Relaxed surfaces of Be5P3 (I-4m2)

Miller indices refer to the conventional cell with roughly a = 3.6 Å, c = 15.4 Å. A slab's termination, or an adsorbate's site, needn't be the most stable one. Unless it was free, the lattice is the bulk crystal's, which may come from another functional.

A (101) slab (30 Be and 18 P atoms), relaxed in r2SCAN+rVV10 with the first 18 atoms held:
48
Lattice="7.1346 0 0 -1.7836 8.0973 0 0 0 24.079" pbc="T T F"
Be 1.784 0.56 10.3
Be 5.351 0.56 10.3
Be 1.784 3.066 10.866
Be 5.351 3.066 10.866
P 0 4.34 11.153
P 3.567 4.34 11.153
Be 1.784 5.572 11.431
Be 5.351 5.572 11.431
Be 0 0.233 12.054
Be 3.567 0.233 12.054
P 1.784 1.4 12.318
P 5.351 1.4 12.318
Be 0 5.114 13.156
Be 3.567 5.114 13.156
P 1.784 6.526 13.475
P 5.351 6.526 13.475
Be 0 7.872 13.779
Be 3.567 7.872 13.779
Be 3.558 7.55 7.334
P 0.013 5.305 7.54
P 3.549 5.323 7.608
Be 5.41 6.637 7.901
Be 1.704 6.661 7.902
Be 1.736 4.089 8.182
Be 5.389 4.194 8.189
Be -0.116 0.85 8.275
Be 3.678 0.866 8.265
P 1.78 1.945 8.639
P 5.349 2.122 8.804
Be -0.001 5.854 9.622
Be 3.567 5.908 9.69
P 1.775 7.301 10.098
P 5.36 7.301 10.1
Be 1.808 2.274 14.426
Be 5.338 2.197 14.45
P 0 3.535 14.636
P 3.57 3.632 14.733
Be 1.744 4.895 14.995
Be 5.393 4.892 14.995
Be 1.841 7.528 15.707
Be 5.296 7.539 15.706
P 1.787 0.573 15.769
P 5.348 0.573 15.773
Be 0 4.637 16.452
Be 3.566 4.946 16.452
Be 0.002 6.915 16.881
P 1.717 5.697 17.048
P 5.417 5.7 17.042

A (101) slab (15 Be and 9 P atoms), relaxed in r2SCAN+rVV10 with the first 8 atoms held:
24
Lattice="3.5673 0 0 -1.7836 8.0973 0 0 0 23.5131" pbc="T T F"
Be 1.784 3.066 10.3
P 0 4.34 10.587
Be 1.784 5.572 10.866
Be 0 0.233 11.488
P 1.784 1.4 11.752
Be 0 5.114 12.591
P 1.784 6.526 12.909
Be 0 7.872 13.213
P 0 5.408 7.059
Be 1.784 6.879 7.079
Be 1.784 4.213 7.445
Be 0 0.927 7.748
P 1.784 2.154 8.205
Be 0 6 9.098
Be 1.784 0.621 9.644
P 1.784 7.34 9.571
Be 1.784 2.273 13.833
P 0 3.6 14.142
Be 1.784 5.008 14.495
Be 1.784 7.434 14.973
P 1.784 0.559 15.197
Be 0 4.783 15.879
Be 0 6.872 16.25
P 1.784 5.723 16.648

A (107) slab (60 Be and 36 P atoms), relaxed in r2SCAN+rVV10 with the first 36 atoms held:
96
Lattice="7.1346 0 0 -1.7836 14.774 0 0 0 25.0827" pbc="T T F"
Be 1.784 6.499 10.421
Be 5.351 6.499 10.421
P 1.784 8.745 10.634
P 5.351 8.745 10.634
Be 1.784 11.026 10.904
Be 5.351 11.026 10.904
P 0 2.809 11.261
P 3.567 2.809 11.261
Be 0 4.956 11.318
Be 3.567 4.956 11.318
Be 0 9.482 11.801
Be 3.567 9.482 11.801
P 0 11.665 11.915
P 3.567 11.665 11.915
Be 0 13.871 12.065
Be 3.567 13.871 12.065
Be 1.784 3.485 12.329
Be 5.351 3.485 12.329
P 1.784 5.73 12.541
P 5.351 5.73 12.541
Be 1.784 8.011 12.811
Be 5.351 8.011 12.811
Be 0 1.941 13.225
Be 3.567 1.941 13.225
P 1.784 14.569 13.168
P 5.351 14.569 13.168
Be 0 6.468 13.708
Be 3.567 6.468 13.708
P 0 8.651 13.822
P 3.567 8.651 13.822
Be 0 10.856 13.972
Be 3.567 10.856 13.972
Be 1.784 0.47 14.236
Be 5.351 0.47 14.236
P 1.784 2.715 14.448
P 5.351 2.715 14.448
P 5.338 14.76 6.897
Be 0 2.015 7.376
P -0.008 8.97 7.392
P 3.574 8.969 7.399
Be 3.568 1.746 7.742
P 5.31 2.885 7.935
Be 1.666 0.651 8.012
Be 5.472 0.697 8.049
P 1.815 2.855 8.014
Be 0.014 10.92 8.035
Be 3.551 10.919 8.041
Be 1.781 9.434 8.378
Be 5.352 9.476 8.41
P 1.784 11.961 8.696
Be 1.801 4.777 8.799
P 5.35 11.829 8.811
Be 5.341 14.103 8.941
Be 1.786 14.379 8.886
Be 5.333 4.582 9.16
P 0.012 5.856 9.281
P 3.555 5.88 9.289
Be -0.016 8.013 9.28
Be 3.583 8.032 9.296
Be 0.017 12.552 9.929
Be 3.549 12.567 9.927
Be 5.369 2.213 10.034
Be 1.761 2.124 10.084
P 0.001 14.694 10.089
P 3.562 14.713 10.097
Be 1.759 4.941 14.742
P 1.766 11.587 15.022
P 5.371 11.588 15.007
Be 1.805 13.708 15.122
Be 5.334 13.708 15.121
Be 5.367 4.712 15.62
Be 0.084 3.425 15.703
Be 3.508 3.386 15.696
P 3.482 5.639 15.738
P 0.081 5.72 15.772
Be 0.012 7.963 15.995
Be 3.545 7.757 16.146
Be -0.005 12.187 16.306
P 0.002 14.508 16.322
Be 3.573 11.853 16.391
P 3.574 14.128 16.444
Be 1.794 1.982 16.617
Be 5.369 2.786 16.714
Be 3.734 0.633 16.977
Be 6.974 0.653 16.975
Be 1.632 10.715 17.033
Be 5.488 10.703 17.011
P 1.815 8.526 17.183
P 5.316 8.5 17.151
Be 6.386 4.536 17.45
Be 3.568 9.749 17.351
Be 4.329 4.515 17.457
P 0.098 2.57 17.726
P 3.501 2.552 17.723
Be -0.014 9.382 17.85
P -0.017 11.418 18.245
